Relaxed structures from a DFT study of one Nb atom on free-standing monolayer GaS with one S vacancy in the upper face

They can include metastable forms and reference structures, such as a clean host or a free molecule. Learned potentials proposed many of the starting structures, and made any amorphous part.

A slab (Ga32NbS31, net moment 3 μB), relaxed in r2SCAN+rVV10:
64
Lattice="14.3082 0 0 -7.1541 12.3913 0 0 0 19" pbc="T T F"
S -3.513 12.347 6.918
S 3.51 12.347 6.918
S 7.152 12.384 6.925
S -1.795 3.147 6.961
S 1.791 3.147 6.961
S -1.791 9.273 7.044
S 1.788 9.273 7.044
S -0.002 12.376 7.035
S 5.369 3.11 7.078
S 8.936 3.11 7.078
S -0.002 6.193 7.078
S 3.598 6.209 7.112
S 7.153 6.219 7.094
S 10.708 6.208 7.112
S 5.409 9.328 7.158
S 8.896 9.328 7.158
Ga 1.833 1.026 7.896
Ga 12.472 1.026 7.896
Ga 5.355 1.01 8.087
Ga 8.95 1.01 8.087
Ga -0.002 4.108 8.101
Ga 3.552 4.118 8.118
Ga 10.753 4.118 8.118
Ga -1.791 7.232 8.147
Ga 1.787 7.232 8.147
Ga -3.567 10.334 8.12
Ga -0.002 10.306 8.112
Ga 3.563 10.334 8.12
Ga 7.152 4.156 8.155
Ga 5.382 7.257 8.196
Ga 8.923 7.257 8.196
Ga 7.152 10.444 8.328
Ga 1.783 0.842 10.299
Ga 12.521 0.842 10.299
Ga 5.367 1.007 10.527
Ga 8.938 1.008 10.527
Ga -0.002 4.146 10.558
Ga 3.567 4.059 10.571
Ga 10.738 4.059 10.571
Ga 7.152 4.163 10.593
Ga -1.797 7.225 10.581
Ga 1.793 7.225 10.581
Ga 5.387 7.274 10.63
Ga 8.918 7.274 10.63
Ga -3.573 10.319 10.565
Ga -0.002 10.298 10.555
Ga 3.569 10.319 10.565
Ga 7.152 10.866 10.836
S 3.566 0.018 11.592
S 10.738 0.018 11.592
S 5.364 3.067 11.632
S 8.94 3.067 11.633
S 3.562 6.14 11.639
S 10.742 6.14 11.639
S -0.002 6.197 11.645
S -5.381 9.373 11.641
S 5.377 9.373 11.641
S -0.002 12.374 11.609
S -1.657 2.997 11.722
S 1.653 2.997 11.721
S 7.152 6.204 11.714
S -1.79 9.287 11.651
S 1.786 9.287 11.651
Nb -0.002 1.064 12.082

A slab (Ga32NbS31, net moment 3 μB), relaxed in r2SCAN+rVV10:
64
Lattice="14.3082 0 0 -7.1541 12.3913 0 0 0 19" pbc="T T F"
S -7.003 12.303 6.77
S -1.779 3.206 6.95
S 3.489 12.328 6.952
S 3.594 0.004 7.201
S 1.785 3.11 7.204
S 5.374 3.099 7.208
S 0.001 6.198 7.234
S 3.58 6.193 7.203
S 7.156 6.186 7.208
S -1.788 9.292 7.172
S 1.787 9.29 7.235
S 5.353 9.289 7.205
S 8.946 9.275 7.202
S 7.166 0.007 7.266
S 8.959 3.087 7.251
S 10.73 6.181 7.266
Ga 12.592 0.992 7.55
Ga 1.727 0.992 8.217
Ga 7.157 10.398 8.219
Ga 5.351 1.042 8.297
Ga 9.017 0.999 8.268
Ga -0.03 4.102 8.252
Ga 3.58 4.129 8.278
Ga 7.15 4.131 8.296
Ga 10.797 4.081 8.268
Ga 1.802 7.22 8.292
Ga 5.368 7.225 8.279
Ga 8.926 7.234 8.297
Ga -1.784 7.255 8.29
Ga -3.573 10.322 8.262
Ga -0.022 10.307 8.29
Ga 3.586 10.366 8.253
Ga 13.042 0.733 9.851
Ga 1.376 0.98 10.726
Ga 5.296 1.046 10.724
Ga 9.057 1 10.737
Ga 10.816 4.044 10.736
Ga -0.029 4.128 10.731
Ga 3.586 4.129 10.715
Ga 7.159 4.126 10.732
Ga 1.794 7.224 10.723
Ga 5.371 7.219 10.715
Ga -1.804 7.27 10.722
Ga 8.895 7.279 10.724
Ga -0.045 10.316 10.722
Ga -3.639 10.36 10.694
Ga 3.563 10.351 10.732
Ga 6.992 10.71 10.728
S 7.167 0.014 11.739
S 3.404 0.052 11.692
S 1.773 3.094 11.731
S 10.725 6.174 11.739
S 5.36 9.307 11.732
S 8.811 9.414 11.692
S 5.367 3.1 11.811
S 8.979 3.076 11.774
S -0.014 6.211 11.776
S 3.579 6.193 11.801
S 7.151 6.191 11.812
S -1.851 9.328 11.812
S 1.766 9.296 11.776
S -1.694 3.022 11.937
S 3.686 12.345 11.939
Nb 13.227 0.62 12.23

A slab (Ga32NbS31, net moment 3 μB), relaxed in r2SCAN+rVV10:
64
Lattice="14.3082 0 0 -7.1541 12.3913 0 0 0 19" pbc="T T F"
S -1.798 3.169 6.921
S -5.31 9.252 6.92
S 7.146 12.389 6.925
S -3.579 6.196 7.036
S 0.004 6.197 7.046
S -1.787 9.297 7.047
S 5.31 9.257 6.961
S 3.518 12.364 6.963
S 7.117 0.006 7.114
S 5.33 3.079 7.097
S 8.914 3.089 7.079
S 3.562 6.162 7.114
S 7.132 6.178 7.08
S 1.775 9.287 7.078
S 3.51 0.015 7.162
S 1.766 3.032 7.163
Ga 12.489 1.067 7.898
Ga 7.167 10.284 7.894
Ga 8.95 1.011 8.12
Ga -0.028 4.129 8.123
Ga 10.74 4.127 8.089
Ga -1.786 7.23 8.114
Ga 1.771 7.219 8.148
Ga 5.35 7.248 8.119
Ga 8.943 7.24 8.089
Ga -3.593 10.305 8.122
Ga -0.019 10.317 8.148
Ga 3.581 10.329 8.101
Ga 5.316 1.027 8.198
Ga 3.546 4.092 8.199
Ga 7.117 4.111 8.157
Ga 1.67 0.964 8.332
Ga 12.67 1.122 10.303
Ga 7.302 10.413 10.297
Ga 10.735 4.141 10.529
Ga 8.952 7.231 10.529
Ga 5.302 1.023 10.632
Ga 8.994 1.054 10.572
Ga -0.013 4.133 10.568
Ga 3.534 4.082 10.633
Ga 7.112 4.107 10.595
Ga -1.778 7.235 10.557
Ga 1.779 7.217 10.582
Ga 5.408 7.263 10.572
Ga -3.583 10.316 10.567
Ga -0.015 10.327 10.582
Ga 3.548 10.31 10.557
Ga 1.308 0.754 10.838
S 7.196 0.009 11.64
S 1.712 3.039 11.641
S 8.954 3.106 11.634
S 12.493 3.078 11.596
S -3.577 6.198 11.612
S 3.604 6.229 11.64
S 7.166 6.203 11.634
S 1.772 9.286 11.645
S 8.907 9.286 11.593
S -3.665 12.356 11.642
S 5.343 3.087 11.716
S -0.008 6.193 11.654
S -1.797 9.289 11.653
S 5.37 9.451 11.723
S 3.716 12.319 11.722
Nb 6.218 11.849 12.08

A slab (Ga32NbS31, net moment 1 μB), relaxed in r2SCAN+rVV10:
64
Lattice="14.3082 0 0 -7.1541 12.3913 0 0 0 19" pbc="T T F"
S -0.001 0.425 6.843
S -1.834 3.281 6.993
S 1.831 3.281 6.993
S 5.365 3.066 7.224
S 8.94 3.066 7.224
S -0.001 6.267 7.218
S -3.553 12.31 7.173
S 3.551 12.31 7.173
S -0.001 12.354 7.203
S 3.624 6.241 7.275
S 7.153 6.179 7.325
S 10.682 6.241 7.275
S 5.358 9.249 7.316
S 8.948 9.249 7.316
S -1.806 9.301 7.285
S 1.803 9.301 7.285
Nb 7.153 10.73 7.909
Ga 1.922 1.241 8.087
Ga 12.383 1.241 8.087
Ga -0.001 4.155 8.168
Ga 5.363 0.98 8.275
Ga 8.943 0.98 8.275
Ga 3.572 4.142 8.26
Ga 7.153 4.072 8.318
Ga 10.734 4.141 8.26
Ga -1.801 7.236 8.332
Ga 1.798 7.236 8.332
Ga -0.001 10.315 8.328
Ga 5.388 7.203 8.427
Ga 8.918 7.203 8.427
Ga -3.607 10.3 8.389
Ga 3.604 10.301 8.389
Ga 7.153 11.861 10.234
Ga 1.844 1.067 10.499
Ga 12.462 1.067 10.499
Ga -0.001 4.072 10.631
Ga 5.354 0.946 10.716
Ga 8.951 0.946 10.716
Ga 3.534 4.034 10.697
Ga 10.771 4.033 10.697
Ga 7.153 4.025 10.751
Ga -1.792 7.179 10.764
Ga 1.789 7.179 10.764
Ga -3.639 10.246 10.836
Ga 3.637 10.246 10.836
Ga -0.001 10.279 10.761
Ga 5.346 7.101 10.869
Ga 8.96 7.101 10.869
S -1.738 3.01 11.748
S 1.736 3.01 11.747
Ga 7.153 10.117 11.733
S 5.332 3.01 11.782
S 8.974 3.01 11.782
S 3.522 6.05 11.84
S 10.783 6.05 11.84
S -0.001 6.11 11.778
S -1.779 9.245 11.845
S 1.776 9.245 11.845
S -0.001 12.343 11.825
S -3.657 12.376 11.755
S 3.655 12.376 11.755
S 7.153 6.055 11.892
S -5.184 9.027 12.157
S 5.181 9.027 12.157

A slab (Ga32NbS31, net moment 1 μB), relaxed in r2SCAN+rVV10:
64
Lattice="14.3082 0 0 -7.1541 12.3913 0 0 0 19" pbc="T T F"
S 0.009 0.254 7.134
S 1.797 3.238 7.064
S 5.124 9.215 7.087
S 12.453 3.17 7.155
S 1.688 9.282 7.231
S -3.529 12.384 7.217
S -0.011 12.383 7.243
S 3.521 12.365 7.239
S 5.361 3.135 7.258
S 8.914 3.128 7.258
S -0.057 6.206 7.26
S 3.543 6.208 7.272
S 10.682 6.213 7.306
S 7.134 6.261 7.305
S -5.273 9.287 7.321
S -1.826 9.3 7.284
Nb 7.027 10.429 7.931
Ga 1.907 1.225 8.213
Ga 8.912 1.047 8.306
Ga 5.383 1.058 8.312
Ga 12.432 1.129 8.287
Ga -0.02 4.106 8.252
Ga 3.534 4.138 8.307
Ga 10.716 4.136 8.341
Ga 7.139 4.172 8.34
Ga 1.73 7.237 8.323
Ga -0.042 10.323 8.338
Ga 3.484 10.309 8.347
Ga -1.823 7.24 8.359
Ga 8.93 7.236 8.423
Ga 5.302 7.253 8.352
Ga -3.528 10.397 8.433
Ga 5.851 10.705 10.23
Ga -6.105 11.051 10.39
Ga 1.99 0.924 10.637
Ga 12.536 0.812 10.726
Ga 8.908 1.053 10.739
Ga -0.02 3.974 10.704
Ga 5.446 1.07 10.752
Ga 3.515 4.051 10.751
Ga 10.744 4.064 10.784
Ga 7.149 4.204 10.776
Ga 1.711 7.148 10.761
Ga -1.81 7.17 10.794
Ga 5.282 7.264 10.794
Ga 3.283 10.243 10.834
Ga -0.053 10.301 10.782
Ga 8.929 7.331 10.853
Ga -3.425 10.35 10.9
S 1.743 2.934 11.815
S 12.535 2.92 11.809
S 5.371 3.135 11.82
S 8.913 3.108 11.84
S -0.042 6.044 11.804
S 3.511 6.126 11.815
S 0.021 12.377 11.842
S 3.463 12.351 11.822
S 3.751 0.06 11.913
S 10.707 6.157 11.858
S 7.111 6.276 11.857
S -1.742 9.214 11.936
S 1.614 9.176 11.929
S 5.143 9.288 11.907
S -5.315 9.421 11.902

A slab (Ga32NbS31, net moment 3 μB), relaxed in r2SCAN+rVV10:
64
Lattice="14.3082 0 0 -7.1541 12.3913 0 0 0 19" pbc="T T F"
S 7.153 12.272 6.824
S -1.787 3.119 7.239
S 1.784 3.119 7.239
S -0.002 6.233 7.305
S 3.576 6.188 7.338
S 7.153 6.198 7.325
S 10.729 6.188 7.338
S -5.309 9.275 7.298
S -1.783 9.326 7.316
S 1.78 9.326 7.316
S 5.306 9.275 7.298
S 3.507 0.046 7.429
S 7.153 0.025 7.413
S 10.798 0.046 7.429
S 5.367 3.1 7.371
S 8.938 3.1 7.371
Ga 7.153 10.399 8.189
Ga 1.482 1.002 8.31
Ga 12.823 1.002 8.31
Ga -0.001 4.123 8.305
Ga 5.319 1.047 8.445
Ga 8.986 1.047 8.445
Ga 3.532 4.108 8.387
Ga 10.773 4.108 8.387
Ga 7.153 4.154 8.432
Ga 5.366 7.239 8.396
Ga 8.939 7.239 8.396
Ga -1.794 7.251 8.37
Ga 1.791 7.251 8.37
Ga -3.569 10.35 8.404
Ga -0.002 10.325 8.417
Ga 3.566 10.35 8.404
Nb -0.002 1.476 10.526
Ga 7.152 10.851 10.629
Ga 3.537 4.107 10.828
Ga 10.768 4.107 10.828
Ga -0.002 4.298 10.795
Ga -1.803 7.23 10.804
Ga 1.8 7.23 10.803
Ga 5.397 7.312 10.827
Ga 8.907 7.312 10.827
Ga -3.5 10.244 10.849
Ga 3.496 10.243 10.85
Ga 5.407 1.068 10.876
Ga 8.897 1.068 10.876
Ga 7.152 4.188 10.875
Ga -0.002 10.3 10.859
Ga 2.069 0.486 11.19
Ga 12.236 0.485 11.191
S -5.459 9.462 11.777
S 5.455 9.462 11.777
S -1.685 3.09 11.865
S 1.682 3.09 11.865
S 5.351 3.131 11.94
S 8.954 3.131 11.94
S 3.591 6.214 11.874
S 10.714 6.214 11.874
S -0.002 6.26 11.907
S 7.152 6.263 11.94
S -0.002 12.39 11.932
S -1.76 9.23 11.957
S 1.757 9.23 11.957
S -3.263 12.219 12.175
S 3.259 12.219 12.176

A slab (Ga32NbS31, net moment 3 μB), relaxed in r2SCAN+rVV10:
64
Lattice="14.3082 0 0 -7.1541 12.3913 0 0 0 19" pbc="T T F"
S 7.152 12.215 6.055
Nb -0.002 1.096 7.796
S -1.72 3.026 8.254
S 1.716 3.026 8.254
S 5.38 3.078 8.321
S 8.925 3.078 8.321
S -0.002 6.185 8.276
S 3.58 6.18 8.315
S 7.152 6.221 8.252
S 10.725 6.18 8.315
S -1.771 9.274 8.286
S 1.768 9.274 8.286
S -5.388 9.409 8.293
S 5.384 9.409 8.293
S -3.466 12.382 8.305
S 3.462 12.382 8.305
S -0.002 12.389 8.369
Ga 7.152 10.958 8.977
Ga 5.397 7.31 9.322
Ga 8.908 7.31 9.322
Ga -0.002 4.149 9.382
Ga 3.592 4.092 9.371
Ga 10.713 4.092 9.371
Ga 7.153 4.173 9.372
Ga -1.782 7.22 9.363
Ga 1.778 7.22 9.363
Ga -3.544 10.309 9.365
Ga -0.002 10.301 9.4
Ga 3.541 10.309 9.365
Ga 1.905 0.761 9.511
Ga 12.4 0.761 9.511
Ga 5.391 1.027 9.454
Ga 8.914 1.027 9.454
Ga 7.152 10.409 11.49
Ga -0.002 4.142 11.826
Ga 3.54 4.09 11.816
Ga 7.152 4.146 11.815
Ga 10.764 4.09 11.816
Ga -1.784 7.247 11.8
Ga 1.781 7.247 11.8
Ga 5.389 7.261 11.759
Ga 8.916 7.261 11.759
Ga -0.002 10.321 11.844
Ga -3.578 10.357 11.808
Ga 3.574 10.357 11.808
Ga 1.473 0.912 11.948
Ga 12.832 0.913 11.948
Ga 5.3 1.023 11.889
Ga 9.004 1.023 11.889
S 3.59 6.204 12.823
S 10.715 6.204 12.823
S 5.449 9.383 12.767
S 8.856 9.383 12.767
S -1.754 3.069 12.893
S 1.751 3.069 12.892
S 5.354 3.117 12.898
S 8.951 3.117 12.898
S -0.002 6.21 12.884
S 7.152 6.223 12.868
S -1.807 9.295 12.901
S 1.804 9.295 12.901
S -3.686 12.381 12.945
S -0.002 12.39 12.915
S 3.682 12.381 12.945

A slab (Ga32NbS31, net moment 3 μB), relaxed in r2SCAN+rVV10:
64
Lattice="14.3082 0 0 -7.1541 12.3913 0 0 0 19" pbc="T T F"
S 2.069 3.248 6.08
Nb 0.867 2.582 7.738
S 0.041 0.12 7.995
S 7.187 0.003 8.231
S 10.755 0.017 8.192
S -1.671 3.112 8.217
S 5.239 3.061 8.225
S 8.944 3.112 8.223
S 3.491 6.126 8.243
S 7.115 6.178 8.172
S -0.044 6.303 8.209
S -5.346 9.289 8.222
S -1.768 9.286 8.234
S 1.801 9.324 8.197
S 5.387 9.313 8.216
S -3.497 12.272 8.199
S -3.581 6.219 8.252
Ga 3.089 3.859 9.088
Ga 12.572 1.001 9.238
Ga 7.054 4.113 9.249
Ga 5.311 7.182 9.25
Ga 7.2 10.396 9.235
Ga 5.381 1.013 9.283
Ga 8.972 1.044 9.288
Ga 10.73 4.163 9.297
Ga 8.881 7.214 9.284
Ga -1.794 7.263 9.35
Ga 1.782 7.275 9.286
Ga -3.538 10.275 9.335
Ga 0.019 10.329 9.307
Ga 3.587 10.339 9.273
Ga 2.045 0.984 9.375
Ga 0.169 4.399 9.451
Ga 3.453 4.028 11.57
Ga 12.743 0.889 11.695
Ga 5.323 1.011 11.727
Ga 8.985 1.031 11.723
Ga 7.105 4.127 11.688
Ga 10.745 4.084 11.739
Ga 1.761 7.241 11.735
Ga 5.356 7.234 11.685
Ga 8.878 7.253 11.723
Ga 3.579 10.328 11.707
Ga 7.136 10.649 11.702
Ga 1.602 0.85 11.791
Ga -1.782 7.232 11.787
Ga -3.577 10.322 11.767
Ga 0.007 10.322 11.751
Ga -0.016 4.17 11.863
S 5.292 3.099 12.724
S 3.549 6.132 12.698
S 5.417 9.36 12.717
S 8.854 9.379 12.743
S 7.168 0.011 12.793
S 10.842 0.006 12.758
S 1.706 2.961 12.828
S 12.537 2.985 12.785
S 8.917 3.101 12.772
S 7.116 6.188 12.792
S 10.699 6.187 12.778
S -1.788 9.301 12.848
S 1.809 9.307 12.82
S -0.002 6.241 12.92
S -3.633 12.367 12.857

A slab (Ga32NbS31, net moment 3 μB), relaxed in r2SCAN+rVV10:
64
Lattice="14.3082 0 0 -7.1541 12.3913 0 0 0 19" pbc="T T F"
S 1.464 3.087 6.025
S 12.227 2.992 7.433
S 0.033 0.011 7.672
Ga 0.005 3.895 7.652
S -0.009 6.197 7.683
Nb 1.801 1.749 7.837
S -1.776 9.249 7.834
S 8.943 9.249 7.766
S 3.562 12.32 7.841
S 3.587 0.047 7.921
S 8.874 3.064 7.915
S 7.12 6.135 7.898
S 10.697 6.173 7.853
S 1.799 9.172 7.884
S 5.356 9.213 7.858
S 0.024 12.342 7.856
S 5.301 3.072 8
S 3.544 5.962 8.053
Ga 12.569 1.05 8.748
Ga -3.598 10.302 8.848
Ga 7.176 10.363 8.755
Ga 8.958 0.973 8.94
Ga 10.742 4.077 8.86
Ga -1.78 7.156 8.884
Ga 8.905 7.212 8.916
Ga 0.022 10.271 8.916
Ga 3.575 10.263 8.917
Ga 5.421 0.987 8.979
Ga 7.114 4.093 9.026
Ga 1.767 7.089 8.97
Ga 5.331 7.144 8.985
Ga 3.456 3.861 9.203
Ga 1.014 3.134 9.784
Ga 12.88 0.991 11.224
Ga 7.169 10.331 11.208
Ga 10.862 4.059 11.311
Ga -1.75 7.21 11.332
Ga -3.599 10.343 11.271
Ga 3.624 10.324 11.34
Ga 5.405 1.039 11.414
Ga 9.039 0.994 11.372
Ga 1.805 7.2 11.422
Ga 5.398 7.208 11.421
Ga 8.937 7.229 11.355
Ga 0.032 10.318 11.351
Ga 1.451 1.18 11.464
Ga 7.198 4.095 11.457
Ga 3.646 4.056 11.669
Ga 0.219 4.13 11.809
S 3.412 0.054 12.232
S 10.954 0.016 12.322
S 9.064 3.072 12.417
S -3.546 6.165 12.36
S -1.811 9.305 12.367
S 1.831 9.301 12.431
S -5.392 9.36 12.382
S 5.455 9.355 12.409
S -1.696 3.004 12.459
S 7.2 6.192 12.495
S 0.059 12.354 12.461
S 5.508 3.021 12.639
S 3.611 6.243 12.559
S 0.002 6.274 12.577
S 1.926 3.035 12.975

A slab (Ga32NbS31, net moment 3 μB), relaxed in r2SCAN+rVV10:
64
Lattice="14.3082 0 0 -7.1541 12.3913 0 0 0 19" pbc="T T F"
S -1.775 3.171 7.134
S 5.266 9.194 7.054
S -5.296 9.271 7.133
S 3.439 12.357 7.054
S 7.124 0.013 7.229
S 8.954 3.106 7.249
S 1.777 3.23 7.179
S -3.544 6.216 7.205
S 3.572 6.165 7.229
S 7.166 6.204 7.249
S -3.472 12.318 7.183
S 5.351 3.091 7.318
S 0.007 6.202 7.281
S -1.781 9.299 7.281
S 1.773 9.286 7.252
S 6.912 12.253 7.745
Nb 1.816 1.053 8.133
Ga 3.601 10.341 8.232
Ga 8.917 1.011 8.287
Ga 12.113 1.191 8.295
Ga 7.172 4.142 8.322
Ga 10.759 4.167 8.285
Ga -1.779 7.236 8.336
Ga 1.812 7.225 8.327
Ga 5.334 7.22 8.287
Ga 8.987 7.236 8.285
Ga 7.087 9.897 8.295
Ga 0.008 10.351 8.327
Ga 5.383 1.026 8.397
Ga -0.045 4.135 8.359
Ga 3.578 4.15 8.397
Ga -3.597 10.286 8.359
Ga 0.228 0.133 10.21
Ga 2.408 1.392 10.554
Ga 9.011 1.03 10.736
Ga 12.438 1.215 10.697
Ga 7.194 4.155 10.747
Ga 10.78 4.175 10.733
Ga 5.397 7.292 10.736
Ga 9.004 7.25 10.734
Ga 7.271 10.166 10.697
Ga 3.678 10.386 10.693
Ga 5.465 1.014 10.836
Ga 0.046 4.124 10.809
Ga 3.609 4.228 10.836
Ga -1.758 7.247 10.77
Ga 1.843 7.257 10.761
Ga -3.56 10.37 10.81
Ga 0.051 10.362 10.761
S 10.797 0.026 11.828
S 5.414 3.127 11.835
S 8.993 3.113 11.784
S -3.543 6.217 11.838
S 0.048 6.227 11.826
S 7.191 6.234 11.784
S -1.738 9.321 11.826
S 1.873 9.344 11.774
S 5.421 9.34 11.828
S 3.668 0.018 11.945
S 7.255 0.007 11.886
S -1.782 3.181 11.892
S 1.848 3.169 11.946
S 3.633 6.282 11.885
S -5.292 9.259 11.893

A slab (Ga32NbS31, net moment 3 μB), relaxed in r2SCAN+rVV10:
64
Lattice="14.3082 0 0 -7.1541 12.3913 0 0 0 19" pbc="T T F"
S -7.117 12.37 6.92
S 1.811 3.233 7.18
S 5.259 9.205 7.179
S 3.65 -0.001 7.263
S -1.801 3.148 7.296
S 8.976 9.231 7.266
S 3.524 12.374 7.291
S 7.157 0.011 7.364
S 5.367 3.101 7.369
S 8.943 3.097 7.36
S -0.018 6.2 7.372
S 3.574 6.197 7.38
S 7.152 6.193 7.371
S 10.723 6.186 7.364
S -1.826 9.314 7.4
S 1.774 9.304 7.372
Ga 1.836 1.15 8.111
Ga 7.071 10.229 8.113
Ga 12.55 1.01 8.177
Ga 5.369 1.031 8.435
Ga 8.949 1.032 8.432
Ga 0.015 4.103 8.418
Ga 3.563 4.129 8.422
Ga 7.158 4.127 8.435
Ga 10.734 4.125 8.433
Ga -1.805 7.231 8.438
Ga 1.77 7.237 8.431
Ga 5.359 7.24 8.422
Ga 8.946 7.225 8.436
Ga -0.012 10.338 8.437
Ga 3.607 10.326 8.417
Ga -3.641 10.363 8.432
Nb -7.048 12.332 9.596
Ga 5.36 1.034 10.878
Ga 8.962 1.034 10.872
Ga 0.017 4.09 10.881
Ga 3.566 4.112 10.868
Ga 7.161 4.126 10.867
Ga 10.739 4.113 10.872
Ga -1.802 7.229 10.866
Ga 1.774 7.236 10.859
Ga 5.376 7.247 10.868
Ga 8.938 7.232 10.879
Ga -0.008 10.337 10.865
Ga 3.62 10.333 10.879
Ga -3.649 10.369 10.9
Ga 12.679 0.939 11.092
Ga 1.698 1.051 11.193
Ga 7.092 10.398 11.191
S 7.162 0.011 11.934
S 5.368 3.104 11.935
S 8.945 3.096 11.945
S -0.01 6.191 11.919
S 3.58 6.194 11.899
S 7.15 6.19 11.934
S 10.726 6.183 11.935
S -1.819 9.311 11.907
S 1.787 9.304 11.918
S 3.623 0.013 12.036
S -1.79 3.106 11.975
S 8.953 9.249 12.033
S 3.568 12.387 11.976
S 1.81 3.183 12.08
S 5.302 9.232 12.077

A slab (Ga32NbS31, net moment 3 μB), relaxed in r2SCAN+rVV10:
64
Lattice="14.3082 0 0 -7.1541 12.3913 0 0 0 19" pbc="T T F"
S 0.004 0.069 6.919
S -3.448 12.365 7.177
S 3.448 12.365 7.183
S -1.827 3.178 7.27
S 1.824 3.188 7.257
S -5.331 9.28 7.296
S 5.321 9.279 7.288
S 7.153 0.018 7.379
S 5.367 3.119 7.371
S 8.937 3.119 7.369
S -0.003 6.176 7.398
S 3.587 6.217 7.365
S 7.152 6.219 7.36
S 10.717 6.215 7.363
S -1.797 9.299 7.374
S 1.788 9.298 7.371
Ga 1.919 1.044 8.107
Ga 12.397 1.029 8.117
Ga 7.145 10.385 8.177
Ga 5.358 1.042 8.422
Ga 8.948 1.044 8.422
Ga 0 4.08 8.43
Ga 3.576 4.157 8.434
Ga 7.153 4.158 8.435
Ga 10.727 4.157 8.435
Ga -1.798 7.235 8.437
Ga 1.79 7.236 8.437
Ga 5.368 7.258 8.432
Ga 8.937 7.256 8.433
Ga -0.003 10.328 8.431
Ga -3.598 10.377 8.418
Ga 3.59 10.373 8.417
Nb 0.009 0.144 9.593
Ga 5.343 1.053 10.869
Ga 8.962 1.054 10.868
Ga 0 4.071 10.899
Ga 3.574 4.147 10.877
Ga 10.729 4.148 10.877
Ga 7.153 4.161 10.866
Ga -1.797 7.239 10.865
Ga 1.79 7.239 10.865
Ga 5.376 7.268 10.872
Ga 8.929 7.266 10.873
Ga -0.003 10.332 10.859
Ga -3.609 10.385 10.881
Ga 3.602 10.381 10.879
Ga 7.147 10.536 11.093
Ga 1.762 0.975 11.192
Ga 12.552 0.963 11.18
S 7.153 0.025 11.901
S 5.37 3.119 11.933
S 8.934 3.119 11.935
S -0.003 6.184 11.907
S 3.589 6.22 11.931
S 7.152 6.221 11.946
S 10.716 6.219 11.936
S -1.801 9.31 11.918
S 1.794 9.309 11.919
S 12.485 3.149 12.026
S 1.821 3.157 12.039
S -5.362 9.311 11.975
S 5.355 9.31 11.979
S 3.661 0 12.081
S 10.647 -0.001 12.072

A slab (Ga32NbS31, net moment 3 μB), relaxed in r2SCAN+rVV10:
64
Lattice="14.3082 0 0 -7.1541 12.3913 0 0 0 19" pbc="T T F"
S 2.137 3.081 6.033
S 5.644 2.993 7.484
S 14.267 0.029 7.745
Ga 3.541 3.865 7.704
S 3.577 6.168 7.738
S 3.53 0.025 7.789
Nb 1.734 1.74 7.832
S 7.178 6.177 7.838
S -1.787 9.228 7.841
S 5.346 9.245 7.837
S 8.95 9.266 7.774
S 3.545 12.337 7.807
S 8.999 3.077 7.895
S 10.751 6.158 7.891
S 1.772 9.175 7.868
S 0.022 12.329 7.851
S -1.729 3.092 7.97
S 0.021 5.993 7.997
Ga 5.343 1.055 8.787
Ga -3.59 10.333 8.848
Ga 7.172 10.357 8.77
Ga 8.951 0.986 8.92
Ga 12.489 0.974 8.872
Ga 7.147 4.095 8.872
Ga 5.359 7.151 8.892
Ga 8.96 7.225 8.911
Ga -0.008 10.261 8.911
Ga 3.541 10.276 8.897
Ga 10.762 4.108 8.995
Ga 1.783 7.099 8.964
Ga -1.755 7.167 8.966
Ga 0.117 3.912 9.163
Ga 2.499 3.044 9.829
Ga 7.154 10.439 11.223
Ga 12.638 0.997 11.316
Ga 5.26 1.098 11.257
Ga 7.047 4.104 11.329
Ga 5.331 7.201 11.338
Ga 8.911 7.253 11.349
Ga -0.04 10.315 11.338
Ga 3.55 10.328 11.328
Ga -3.626 10.367 11.28
Ga 8.956 1.012 11.353
Ga 1.442 1.141 11.381
Ga 10.692 4.104 11.421
Ga -1.817 7.246 11.403
Ga 1.757 7.202 11.413
Ga -0.099 4.143 11.63
Ga 3.316 4.015 11.848
S 7.079 0.019 12.335
S 3.408 0.073 12.251
S 5.403 9.345 12.337
S 8.851 3.084 12.409
S 7.124 6.183 12.391
S -1.863 9.347 12.416
S 1.767 9.306 12.422
S 8.872 9.38 12.37
S 3.65 12.372 12.414
S 5.325 3.063 12.519
S 3.557 6.225 12.528
S 10.681 6.21 12.458
S 12.403 2.986 12.55
S -0.05 6.282 12.57
S 1.5 3.017 12.967
